Relaxed structures from a DFT study of CH3F adsorbed on hydroxylated monoclinic ZrO2(-111), with 4.5 bridging OH per nm²

They can include metastable forms and reference structures, such as a clean host or a free molecule. Learned potentials proposed many of the starting structures, and made any amorphous part.

A slab (CFH15O78Zr36), relaxed in r2SCAN+rVV10 with the first 45 atoms held:
131
Lattice="11.9703 0 0 -4.9808 11.1149 0 0 0 27" pbc="T T F"
H 0.136 2.003 5.001
H 6.455 5.707 5.001
H 0.808 9.414 5
H 7.439 2.711 5.131
H 1.79 6.416 5.131
H -3.862 10.115 5.135
O -0.314 2.757 5.399
O 6.005 6.461 5.4
O 0.357 10.167 5.4
O 7.946 3.331 5.665
O 2.297 7.037 5.664
O -3.355 10.739 5.665
O 10.665 0.424 6.316
O 5.014 4.129 6.315
O -0.636 7.834 6.316
O 4.149 0.677 6.63
O 8.146 0.699 6.563
Zr 9.684 2.355 6.648
O -1.501 4.382 6.631
O 2.496 4.404 6.561
Zr 4.033 6.059 6.648
O -3.155 8.109 6.562
O 4.819 8.087 6.63
Zr -1.617 9.764 6.647
Zr 3.741 2.632 7.046
Zr -1.91 6.337 7.046
Zr 4.411 10.042 7.046
Zr 6.226 0.108 7.101
Zr 0.575 3.813 7.1
Zr 6.894 7.518 7.101
O 1.75 2.014 7.175
O 8.07 5.719 7.178
O 2.42 9.424 7.178
Zr 0.501 0.4 7.405
Zr 6.821 4.106 7.405
Zr 1.17 7.811 7.405
O 5.89 2.14 7.743
O 0.24 5.845 7.743
O 6.559 9.55 7.743
O -0.659 2.231 8.026
O 5.661 5.936 8.027
O 0.011 9.641 8.027
O 8.57 3.07 8.241
O 2.919 6.775 8.241
O -2.731 10.48 8.24
O 3.798 3.01 8.988
O -1.852 6.72 8.986
O 4.466 10.425 8.993
O 6.691 0.197 9.323
O 1.036 3.899 9.314
O 7.352 7.609 9.32
O 0.242 0.317 9.545
O 6.561 4.018 9.546
O 0.912 7.726 9.546
Zr 5.565 2.028 9.844
Zr -0.088 5.735 9.843
Zr 6.222 9.447 9.858
O 4.247 0.464 10.008
O -1.405 4.17 10.006
O 4.913 7.874 10.015
Zr -0.282 2.339 10.165
Zr 6.037 6.046 10.166
Zr 0.39 9.753 10.17
Zr 8.62 3.558 10.258
Zr 2.968 7.259 10.261
Zr -2.68 10.966 10.259
O 9.743 1.73 10.421
O 4.09 5.428 10.415
O -1.556 9.136 10.419
Zr 8.438 0.155 10.603
Zr 2.775 3.862 10.584
Zr -2.877 7.571 10.581
O 1.778 1.874 10.882
O 8.096 5.583 10.877
O 2.448 9.285 10.89
O 7.306 1.993 11.119
O 1.649 5.695 11.11
O -3.996 9.408 11.11
O 4.541 2.878 11.441
O -1.111 6.583 11.44
O 5.213 10.297 11.464
O -0.217 2.851 12.186
O 6.091 6.531 12.192
O 0.441 10.249 12.195
O 8.99 3.676 12.392
O 3.339 7.351 12.391
O -2.305 11.072 12.393
O 8.094 0.048 12.714
O 2.445 3.752 12.691
O -3.204 7.459 12.684
Zr 1.528 1.777 13.017
Zr 7.843 5.492 13.018
Zr 2.195 9.185 13.022
O 0.268 0.184 13.256
Zr 7.762 2.091 13.318
O 6.588 3.885 13.259
Zr 2.118 5.788 13.325
O 0.936 7.586 13.259
Zr -3.543 9.495 13.321
Zr 4.6 3.258 13.379
Zr -1.052 6.969 13.376
Zr 5.269 10.675 13.438
O 9.838 1.547 13.768
Zr -1.348 3.557 13.761
O 4.189 5.215 13.798
Zr 4.969 7.243 13.781
O -1.465 8.926 13.797
O 6.515 8.881 13.833
Zr -0.684 10.948 13.785
O 5.844 1.494 13.877
O 0.193 5.196 13.869
O 3.322 1.76 14.116
O -2.328 5.473 14.116
O 3.985 9.146 14.101
O 0.393 2.579 14.769
O 6.713 6.269 14.765
O 1.059 9.973 14.766
O 8.643 3.136 15.048
O 2.993 6.833 15.033
O -2.658 10.547 15.03
H 0.905 3.264 15.213
H 7.221 6.912 15.27
H 1.569 10.626 15.258
H 1.867 0.189 15.415
H 8.182 3.889 15.435
H 2.539 7.589 15.422
F 5.609 10.807 15.825
H 9.693 1.453 16.331
C 10.462 0.79 16.723
H -0.546 1.294 16.745
H 10.198 0.363 17.688

A slab (CFH15O78Zr36), relaxed in r2SCAN+rVV10 with the first 45 atoms held:
131
Lattice="11.9703 0 0 -4.9808 11.1149 0 0 0 27" pbc="T T F"
H 0.136 2.003 5.001
H 6.455 5.707 5.001
H 0.808 9.414 5
H 7.439 2.711 5.131
H 1.79 6.416 5.131
H -3.862 10.115 5.135
O -0.314 2.757 5.399
O 6.005 6.461 5.4
O 0.357 10.167 5.4
O 7.946 3.331 5.665
O 2.297 7.037 5.664
O -3.355 10.739 5.665
O 10.665 0.424 6.316
O 5.014 4.129 6.315
O -0.636 7.834 6.316
O 4.149 0.677 6.63
O 8.146 0.699 6.563
Zr 9.684 2.355 6.648
O -1.501 4.382 6.631
O 2.496 4.404 6.561
Zr 4.033 6.059 6.648
O -3.155 8.109 6.562
O 4.819 8.087 6.63
Zr -1.617 9.764 6.647
Zr 3.741 2.632 7.046
Zr -1.91 6.337 7.046
Zr 4.411 10.042 7.046
Zr 6.226 0.108 7.101
Zr 0.575 3.813 7.1
Zr 6.894 7.518 7.101
O 1.75 2.014 7.175
O 8.07 5.719 7.178
O 2.42 9.424 7.178
Zr 0.501 0.4 7.405
Zr 6.821 4.106 7.405
Zr 1.17 7.811 7.405
O 5.89 2.14 7.743
O 0.24 5.845 7.743
O 6.559 9.55 7.743
O -0.659 2.231 8.026
O 5.661 5.936 8.027
O 0.011 9.641 8.027
O 8.57 3.07 8.241
O 2.919 6.775 8.241
O -2.731 10.48 8.24
O 3.798 3.01 8.988
O -1.853 6.72 8.986
O 4.466 10.425 8.993
O 6.691 0.197 9.324
O 1.036 3.899 9.314
O 7.352 7.609 9.32
O 0.242 0.316 9.545
O 6.561 4.017 9.546
O 0.912 7.726 9.546
Zr 5.566 2.027 9.844
Zr -0.088 5.735 9.843
Zr 6.222 9.448 9.859
O 4.247 0.464 10.009
O -1.405 4.17 10.006
O 4.913 7.874 10.015
Zr -0.282 2.34 10.165
Zr 6.037 6.046 10.166
Zr 0.39 9.753 10.169
Zr 8.62 3.558 10.258
Zr 2.968 7.259 10.261
Zr -2.68 10.965 10.259
O 9.743 1.73 10.421
O 4.091 5.428 10.414
O -1.557 9.136 10.418
Zr 8.439 0.155 10.604
Zr 2.775 3.862 10.583
Zr -2.877 7.572 10.581
O 1.778 1.873 10.882
O 8.096 5.583 10.877
O 2.448 9.284 10.889
O 7.306 1.993 11.119
O 1.649 5.694 11.109
O -3.997 9.409 11.111
O 4.541 2.878 11.441
O -1.112 6.583 11.439
O 5.214 10.299 11.465
O -0.217 2.849 12.186
O 6.091 6.53 12.191
O 0.441 10.248 12.195
O 8.99 3.676 12.393
O 3.338 7.349 12.39
O -2.307 11.072 12.394
O 8.094 0.048 12.715
O 2.445 3.751 12.69
O -3.205 7.459 12.684
Zr 1.528 1.777 13.017
Zr 7.843 5.492 13.018
Zr 2.194 9.184 13.021
O 0.268 0.184 13.271
Zr 7.763 2.091 13.32
O 6.589 3.885 13.259
Zr 2.118 5.787 13.324
O 0.936 7.585 13.258
Zr -3.543 9.496 13.323
Zr 4.601 3.257 13.379
Zr -1.052 6.968 13.376
Zr 5.268 10.673 13.44
O 9.839 1.547 13.768
Zr -1.349 3.557 13.761
O 4.189 5.214 13.798
Zr 4.969 7.242 13.78
O -1.465 8.925 13.795
O 6.515 8.88 13.834
Zr -0.683 10.947 13.786
O 5.844 1.494 13.877
O 0.192 5.196 13.868
O 3.322 1.76 14.116
O -2.329 5.473 14.116
O 3.985 9.143 14.096
O 0.398 2.585 14.769
O 6.712 6.268 14.765
O 1.059 9.972 14.766
O 8.644 3.136 15.048
O 2.993 6.832 15.033
O -2.65 10.546 15.033
H 0.91 3.275 15.205
H 7.22 6.911 15.272
H 1.569 10.621 15.261
H 1.881 0.192 15.416
H 8.183 3.891 15.433
H 2.54 7.588 15.423
F 5.54 10.79 15.835
H 9.694 1.456 16.381
H -0.517 1.286 16.638
C 10.489 0.793 16.718
H 10.308 0.388 17.71

A slab (CFH15O78Zr36), relaxed in r2SCAN+rVV10 with the first 45 atoms held:
131
Lattice="11.9703 0 0 -4.9808 11.1149 0 0 0 27" pbc="T T F"
H 0.136 2.003 5.001
H 6.455 5.707 5.001
H 0.808 9.414 5
H 7.439 2.711 5.131
H 1.79 6.416 5.131
H -3.862 10.115 5.135
O -0.314 2.757 5.399
O 6.005 6.461 5.4
O 0.357 10.167 5.4
O 7.946 3.331 5.665
O 2.297 7.037 5.664
O -3.355 10.739 5.665
O 10.665 0.424 6.316
O 5.014 4.129 6.315
O -0.636 7.834 6.316
O 4.149 0.677 6.63
O 8.146 0.699 6.563
Zr 9.684 2.355 6.648
O -1.501 4.382 6.631
O 2.496 4.404 6.561
Zr 4.033 6.059 6.648
O -3.155 8.109 6.562
O 4.819 8.087 6.63
Zr -1.617 9.764 6.647
Zr 3.741 2.632 7.046
Zr -1.91 6.337 7.046
Zr 4.411 10.042 7.046
Zr 6.226 0.108 7.101
Zr 0.575 3.813 7.1
Zr 6.894 7.518 7.101
O 1.75 2.014 7.175
O 8.07 5.719 7.178
O 2.42 9.424 7.178
Zr 0.501 0.4 7.405
Zr 6.821 4.106 7.405
Zr 1.17 7.811 7.405
O 5.89 2.14 7.743
O 0.24 5.845 7.743
O 6.559 9.55 7.743
O -0.659 2.231 8.026
O 5.661 5.936 8.027
O 0.011 9.641 8.027
O 8.57 3.07 8.241
O 2.919 6.775 8.241
O -2.731 10.48 8.24
O 3.798 3.01 8.988
O -1.852 6.72 8.987
O 4.466 10.425 8.993
O 6.691 0.197 9.323
O 1.036 3.899 9.315
O 7.352 7.609 9.32
O 0.242 0.316 9.545
O 6.562 4.018 9.546
O 0.912 7.726 9.546
Zr 5.565 2.028 9.844
Zr -0.088 5.735 9.843
Zr 6.222 9.447 9.858
O 4.247 0.464 10.009
O -1.405 4.17 10.006
O 4.913 7.874 10.015
Zr -0.282 2.339 10.165
Zr 6.037 6.046 10.166
Zr 0.39 9.753 10.169
Zr 8.62 3.558 10.258
Zr 2.968 7.259 10.261
Zr -2.68 10.965 10.259
O 9.743 1.73 10.421
O 4.091 5.428 10.415
O -1.557 9.136 10.419
Zr 8.439 0.155 10.603
Zr 2.775 3.862 10.583
Zr -2.877 7.571 10.581
O 1.778 1.874 10.883
O 8.096 5.583 10.878
O 2.448 9.285 10.89
O 7.306 1.993 11.119
O 1.649 5.695 11.11
O -3.996 9.408 11.11
O 4.541 2.878 11.441
O -1.111 6.583 11.44
O 5.213 10.297 11.464
O -0.217 2.85 12.186
O 6.091 6.531 12.192
O 0.441 10.249 12.195
O 8.99 3.676 12.393
O 3.339 7.351 12.391
O -2.305 11.072 12.393
O 8.094 0.048 12.714
O 2.445 3.752 12.691
O -3.204 7.459 12.684
Zr 1.528 1.777 13.017
Zr 7.843 5.492 13.018
Zr 2.195 9.185 13.022
O 0.268 0.183 13.261
Zr 7.763 2.091 13.318
O 6.589 3.885 13.261
Zr 2.119 5.788 13.324
O 0.936 7.586 13.259
Zr -3.543 9.495 13.321
Zr 4.601 3.257 13.379
Zr -1.051 6.969 13.376
Zr 5.269 10.674 13.439
O 9.839 1.547 13.768
Zr -1.348 3.557 13.761
O 4.189 5.215 13.798
Zr 4.969 7.243 13.78
O -1.464 8.925 13.796
O 6.515 8.881 13.833
Zr -0.684 10.947 13.785
O 5.844 1.494 13.877
O 0.193 5.196 13.868
O 3.322 1.76 14.116
O -2.328 5.473 14.116
O 3.985 9.146 14.1
O 0.395 2.581 14.769
O 6.713 6.269 14.765
O 1.059 9.973 14.766
O 8.644 3.135 15.049
O 2.993 6.832 15.033
O -2.656 10.545 15.032
H 0.91 3.27 15.204
H 7.222 6.914 15.269
H 1.57 10.626 15.258
H 1.871 0.189 15.415
H 8.182 3.888 15.435
H 2.539 7.589 15.423
F 5.595 10.797 15.828
H 9.709 1.454 16.343
C 10.478 0.785 16.724
H -0.523 1.276 16.725
H 10.228 0.365 17.695

A slab (CFH15O78Zr36), relaxed in r2SCAN+rVV10 with the first 45 atoms held:
131
Lattice="11.9703 0 0 -4.9808 11.1149 0 0 0 27" pbc="T T F"
H 0.136 2.003 5.001
H 6.455 5.707 5.001
H 0.808 9.414 5
H 7.439 2.711 5.131
H 1.79 6.416 5.131
H -3.862 10.115 5.135
O -0.314 2.757 5.399
O 6.005 6.461 5.4
O 0.357 10.167 5.4
O 7.946 3.331 5.665
O 2.297 7.037 5.664
O -3.355 10.739 5.665
O 10.665 0.424 6.316
O 5.014 4.129 6.315
O -0.636 7.834 6.316
O 4.149 0.677 6.63
O 8.146 0.699 6.563
Zr 9.684 2.355 6.648
O -1.501 4.382 6.631
O 2.496 4.404 6.561
Zr 4.033 6.059 6.648
O -3.155 8.109 6.562
O 4.819 8.087 6.63
Zr -1.617 9.764 6.647
Zr 3.741 2.632 7.046
Zr -1.91 6.337 7.046
Zr 4.411 10.042 7.046
Zr 6.226 0.108 7.101
Zr 0.575 3.813 7.1
Zr 6.894 7.518 7.101
O 1.75 2.014 7.175
O 8.07 5.719 7.178
O 2.42 9.424 7.178
Zr 0.501 0.4 7.405
Zr 6.821 4.106 7.405
Zr 1.17 7.811 7.405
O 5.89 2.14 7.743
O 0.24 5.845 7.743
O 6.559 9.55 7.743
O -0.659 2.231 8.026
O 5.661 5.936 8.027
O 0.011 9.641 8.027
O 8.57 3.07 8.241
O 2.919 6.775 8.241
O -2.731 10.48 8.24
O 3.798 3.011 8.989
O -1.851 6.72 8.987
O 4.465 10.425 8.991
O 6.69 0.197 9.323
O 1.037 3.9 9.316
O 7.352 7.607 9.318
O 0.241 0.317 9.545
O 6.562 4.018 9.546
O 0.912 7.725 9.546
Zr 5.564 2.028 9.844
Zr -0.087 5.735 9.844
Zr 6.223 9.446 9.856
O 4.247 0.464 10.008
O -1.405 4.17 10.006
O 4.913 7.873 10.013
Zr -0.282 2.34 10.167
Zr 6.037 6.045 10.167
Zr 0.389 9.752 10.17
Zr 8.62 3.559 10.258
Zr 2.968 7.26 10.262
Zr -2.681 10.966 10.259
O 9.743 1.729 10.423
O 4.09 5.429 10.417
O -1.556 9.136 10.419
Zr 8.437 0.154 10.6
Zr 2.775 3.862 10.586
Zr -2.876 7.571 10.58
O 1.778 1.875 10.883
O 8.096 5.583 10.878
O 2.446 9.284 10.89
O 7.306 1.994 11.118
O 1.65 5.697 11.113
O -3.996 9.405 11.105
O 4.542 2.879 11.443
O -1.109 6.585 11.441
O 5.206 10.289 11.458
O -0.218 2.852 12.188
O 6.091 6.53 12.193
O 0.44 10.248 12.195
O 8.991 3.678 12.393
O 3.341 7.359 12.395
O -2.303 11.071 12.391
O 8.09 0.046 12.71
O 2.445 3.752 12.692
O -3.202 7.459 12.683
Zr 1.526 1.777 13.02
Zr 7.844 5.492 13.018
Zr 2.195 9.189 13.024
O 0.265 0.179 13.226
Zr 7.763 2.092 13.313
O 6.589 3.885 13.262
Zr 2.118 5.788 13.327
O 0.937 7.589 13.269
Zr -3.547 9.494 13.317
Zr 4.6 3.258 13.381
Zr -1.051 6.97 13.378
Zr 5.271 10.674 13.428
O 9.831 1.544 13.761
Zr -1.346 3.555 13.767
O 4.189 5.216 13.797
Zr 4.969 7.245 13.782
O -1.465 8.928 13.803
O 6.513 8.88 13.826
Zr -0.69 10.946 13.784
O 5.847 1.494 13.882
O 0.193 5.198 13.868
O 3.322 1.759 14.116
O -2.328 5.473 14.118
O 3.984 9.157 14.118
O 0.379 2.559 14.766
O 6.713 6.269 14.766
O 1.062 9.985 14.77
O 8.653 3.135 15.048
O 2.998 6.833 15.036
O -2.683 10.547 15.023
H 1.56 10.684 15.21
H 0.894 3.2 15.268
H 7.224 6.909 15.273
H 1.822 0.173 15.417
H 8.2 3.892 15.437
H 2.542 7.591 15.419
F 5.72 10.84 15.802
H 9.544 1.334 16.268
C 9.828 0.38 16.71
H 3.989 10.839 16.85
H 10.38 0.503 17.638

A slab (CFH15O78Zr36), relaxed in r2SCAN+rVV10 with the first 45 atoms held:
131
Lattice="11.9703 0 0 -4.9808 11.1149 0 0 0 27" pbc="T T F"
H 0.136 2.003 5.001
H 6.455 5.707 5.001
H 0.808 9.414 5
H 7.439 2.711 5.131
H 1.79 6.416 5.131
H -3.862 10.115 5.135
O -0.314 2.757 5.399
O 6.005 6.461 5.4
O 0.357 10.167 5.4
O 7.946 3.331 5.665
O 2.297 7.037 5.664
O -3.355 10.739 5.665
O 10.665 0.424 6.316
O 5.014 4.129 6.315
O -0.636 7.834 6.316
O 4.149 0.677 6.63
O 8.146 0.699 6.563
Zr 9.684 2.355 6.648
O -1.501 4.382 6.631
O 2.496 4.404 6.561
Zr 4.033 6.059 6.648
O -3.155 8.109 6.562
O 4.819 8.087 6.63
Zr -1.617 9.764 6.647
Zr 3.741 2.632 7.046
Zr -1.91 6.337 7.046
Zr 4.411 10.042 7.046
Zr 6.226 0.108 7.101
Zr 0.575 3.813 7.1
Zr 6.894 7.518 7.101
O 1.75 2.014 7.175
O 8.07 5.719 7.178
O 2.42 9.424 7.178
Zr 0.501 0.4 7.405
Zr 6.821 4.106 7.405
Zr 1.17 7.811 7.405
O 5.89 2.14 7.743
O 0.24 5.845 7.743
O 6.559 9.55 7.743
O -0.659 2.231 8.026
O 5.661 5.936 8.027
O 0.011 9.641 8.027
O 8.57 3.07 8.241
O 2.919 6.775 8.241
O -2.731 10.48 8.24
O 3.797 3.015 8.987
O -1.853 6.718 8.988
O 4.466 10.424 8.987
O 6.684 0.195 9.316
O 1.036 3.901 9.318
O 7.354 7.605 9.318
O 0.241 0.315 9.545
O 6.561 4.021 9.546
O 0.912 7.725 9.546
Zr 5.561 2.03 9.843
Zr -0.087 5.735 9.843
Zr 6.231 9.441 9.844
O 4.245 0.463 10.01
O -1.404 4.169 10.008
O 4.917 7.873 10.014
Zr -0.284 2.34 10.168
Zr 6.037 6.045 10.175
Zr 0.386 9.75 10.17
Zr 8.618 3.559 10.263
Zr 2.97 7.263 10.264
Zr -2.682 10.965 10.262
O 9.743 1.728 10.421
O 4.093 5.431 10.424
O -1.558 9.135 10.42
Zr 8.424 0.162 10.583
Zr 2.773 3.864 10.585
Zr -2.877 7.569 10.584
O 1.776 1.873 10.884
O 8.095 5.582 10.886
O 2.446 9.287 10.885
O 7.303 1.994 11.107
O 1.653 5.702 11.114
O -4 9.405 11.111
O 4.532 2.874 11.438
O -1.107 6.585 11.438
O 5.207 10.295 11.437
O -0.223 2.842 12.194
O 6.097 6.544 12.206
O 0.443 10.248 12.198
O 9.002 3.664 12.395
O 3.352 7.372 12.399
O -2.306 11.066 12.396
O 8.097 0.054 12.689
O 2.441 3.753 12.689
O -3.198 7.461 12.684
Zr 1.53 1.779 13.022
Zr 7.85 5.488 13.032
Zr 2.199 9.194 13.024
O 6.587 3.873 13.213
O 0.269 0.183 13.258
Zr 7.762 2.089 13.327
Zr 2.124 5.793 13.327
O 0.944 7.591 13.256
Zr -3.54 9.492 13.332
Zr 4.602 3.263 13.374
Zr -1.044 6.97 13.373
Zr 5.269 10.676 13.374
O 9.841 1.523 13.801
Zr -1.348 3.539 13.779
O 4.181 5.218 13.791
Zr 4.979 7.257 13.793
O -1.46 8.924 13.806
O 6.501 8.915 13.842
Zr -0.682 10.949 13.789
O 5.846 1.495 13.878
O 0.201 5.204 13.888
O 3.327 1.761 14.113
O -2.317 5.472 14.116
O 3.992 9.181 14.123
O 6.703 6.252 14.731
O 0.396 2.57 14.768
O 1.063 9.976 14.767
O 8.635 3.149 15.03
O 3.014 6.849 15.035
O -2.655 10.551 15.032
H 0.911 3.228 15.247
H 1.573 10.616 15.276
H 1.872 0.191 15.424
H 2.565 7.608 15.426
H 8.186 3.891 15.454
H 7.174 6.503 15.531
H -1.673 5.629 16.621
F 8.321 5.436 17.006
C -2.321 5.246 17.408
H 9.808 4.177 17.548
H -2.17 5.789 18.34
